Relaxed crystal structures

BaTiO3 (P63/mmc), relaxed in r2SCANh:
{"group": "P6_3/mmc", "cell": {"a": 5.712, "c": 13.915}, "sites": [["Ba", "2b", 0, 0, 0.25], ["Ba", "4f", "1/3", "2/3", 0.0971], ["Ti", "2a", 0, 0, 0], ["Ti", "4f", "1/3", "2/3", 0.6536], ["O", "6h", 0.5183, 0.0366, 0.25], ["O", "12k", 0.1652, 0.3304, 0.5806]]}

Li2CdTiO4 (P2/c), relaxed in r2SCANh:
{"group": "P2/c", "cell": {"a": 5.456, "b": 6.042, "c": 5.237, "beta": 112.82}, "sites": [["Ti", "2e", 0, 0.1324, 0.25], ["Cd", "2f", 0.5, 0.379, 0.25], ["Li", "2f", 0.5, 0.8807, 0.25], ["Li", "2e", 0, 0.6296, 0.25], ["O", "4g", 0.7881, 0.1051, 0.4849], ["O", "4g", 0.2311, 0.3481, 0.4875]]}

Li2CdTiO4 (I-42m), relaxed in HSEsol:
{"group": "I-42m", "cell": {"a": 4.767, "c": 8.166}, "sites": [["Li", "4d", 0, 0.5, 0.25], ["Cd", "2a", 0, 0, 0], ["Ti", "2b", 0, 0, 0.5], ["O", "8i", 0.2186, 0.2186, 0.3722]]}

Li2CdTiO4 (P2/c), relaxed in HSEsol:
{"group": "P2/c", "cell": {"a": 5.418, "b": 5.997, "c": 5.202, "beta": 112.86}, "sites": [["Ti", "2e", 0, 0.1322, 0.25], ["Cd", "2f", 0.5, 0.3786, 0.25], ["Li", "2f", 0.5, 0.8801, 0.25], ["Li", "2e", 0, 0.6284, 0.25], ["O", "4g", 0.7885, 0.1046, 0.4848], ["O", "4g", 0.2312, 0.3484, 0.4873]]}

Sc2Ti2O7 (P-1), relaxed in r2SCANh:
{"group": "P-1", "cell": {"a": 5.806, "b": 7.219, "c": 7.014, "alpha": 63.18, "beta": 106.06, "gamma": 110.08}, "sites": [["Ti", "2i", 0.2265, 0.0993, 0.1402], ["Ti", "2i", 0.2176, 0.6101, 0.119], ["Sc", "2i", 0.6971, 0.255, 0.405], ["Sc", "2i", 0.6941, 0.7573, 0.3951], ["O", "2i", 0.0989, 0.8509, 0.0268], ["O", "2i", 0.5681, 0.7356, 0.0995], ["O", "2i", 0.8784, 0.4206, 0.15], ["O", "2i", 0.3277, 0.3019, 0.2653], ["O", "2i", 0.5092, 0.9888, 0.3188], ["O", "2i", 0.05, 0.8912, 0.3786], ["O", "2i", 0.2881, 0.5629, 0.4258]]}
